Relaxed structures: Im-3m Ta(110) on Pm-3m ScPt3(110)

6 cells of Ta(110) on 2 of ScPt3(110), with [1-1-1] along [1-10]; the film is strained by −1.5% and −1.5% in the plane and +1.7% along its normal. The learned potential PET-MAD placed the film on the substrate, for up to three pairs of terminations. DFT then relaxed up to 6 Å on each side of the interface, with the rest of the substrate held and the rest of the film rigid, and the same atoms of each slab alone.

The interface (Pt30Sc10Ta30), relaxed in r2SCAN+rVV10:
70
Lattice="0 5.6193 0 -7.9469 0 0 0 0 38.4" pbc="T T F"
Sc -3.974 2.812 7.24
Sc -0.001 2.812 7.24
Pt -7.945 5.617 7.337
Pt -3.971 5.617 7.337
Pt -5.961 1.426 8.457
Pt -1.987 1.426 8.457
Pt -5.96 4.194 8.457
Pt -1.987 4.194 8.457
Pt -3.973 2.813 9.922
Pt 0.001 2.813 9.922
Sc -3.976 0.001 9.977
Sc -0.003 0.001 9.977
Pt -5.961 1.41 11.357
Pt -1.987 1.41 11.357
Pt -5.96 4.209 11.358
Pt -1.986 4.209 11.358
Pt -3.973 0 12.745
Pt 0 0 12.745
Sc -3.973 2.81 12.745
Sc 0 2.81 12.745
Pt -5.96 1.405 14.15
Pt -1.987 1.405 14.15
Pt -5.96 4.215 14.15
Pt -1.987 4.215 14.15
Sc -3.973 0 15.547
Pt -3.973 2.809 15.541
Sc 0 0 15.563
Pt 0 2.809 15.562
Pt -5.974 1.41 16.96
Pt -1.974 1.419 16.956
Pt -5.972 4.199 16.956
Pt -1.972 4.208 16.96
Sc -3.973 2.809 18.31
Pt -3.973 5.618 18.287
Sc 0.001 2.809 18.413
Pt 0.001 5.619 18.366
Pt -5.91 1.212 19.734
Pt -2.066 1.54 19.721
Pt -5.88 4.077 19.721
Pt -2.035 4.405 19.734
Ta -3.972 1.4 21.71
Ta -3.968 4.214 21.711
Ta -1.309 0.346 21.911
Ta -6.618 2.455 21.875
Ta -1.323 3.159 21.874
Ta -6.63 5.268 21.912
Ta -5.268 0.519 24.172
Ta -0.001 1.402 24.212
Ta -2.682 2.286 24.168
Ta -5.258 3.328 24.169
Ta -7.94 4.212 24.212
Ta -2.672 5.096 24.172
Ta -1.321 0.466 26.544
Ta -3.97 1.402 26.544
Ta -6.619 2.339 26.544
Ta -1.321 3.275 26.544
Ta -3.97 4.212 26.544
Ta -6.619 5.148 26.544
Ta -5.295 0.466 28.939
Ta -7.944 1.403 28.939
Ta -2.646 2.339 28.939
Ta -5.295 3.276 28.939
Ta -7.944 4.213 28.939
Ta -2.646 5.149 28.939
Ta -1.321 0.463 31.186
Ta -3.97 1.4 31.186
Ta -6.619 2.336 31.186
Ta -1.321 3.273 31.186
Ta -3.97 4.21 31.186
Ta -6.619 5.146 31.186

The strained slab of Im-3m Ta(110) alone (Ta30), relaxed in r2SCAN+rVV10:
30
Lattice="0 5.6193 0 -7.9469 0 0 0 0 22.4" pbc="T T F"
Ta -1.318 0.46 6.584
Ta -3.967 1.397 6.584
Ta -6.617 2.333 6.584
Ta -1.319 3.269 6.584
Ta -3.968 4.206 6.584
Ta -6.616 5.142 6.584
Ta -5.292 0.459 8.86
Ta -7.941 1.396 8.86
Ta -2.643 2.332 8.86
Ta -5.292 3.269 8.86
Ta -7.941 4.205 8.86
Ta -2.643 5.142 8.86
Ta -1.318 0.459 11.201
Ta -3.967 1.396 11.201
Ta -6.616 2.332 11.201
Ta -1.318 3.269 11.201
Ta -3.967 4.205 11.201
Ta -6.616 5.142 11.201
Ta -5.292 0.46 13.595
Ta -7.941 1.396 13.595
Ta -2.643 2.333 13.595
Ta -5.292 3.269 13.595
Ta -7.941 4.206 13.595
Ta -2.643 5.143 13.595
Ta -1.319 0.457 15.843
Ta -3.968 1.393 15.843
Ta -6.617 2.33 15.843
Ta -1.319 3.266 15.843
Ta -3.968 4.203 15.843
Ta -6.617 5.139 15.843
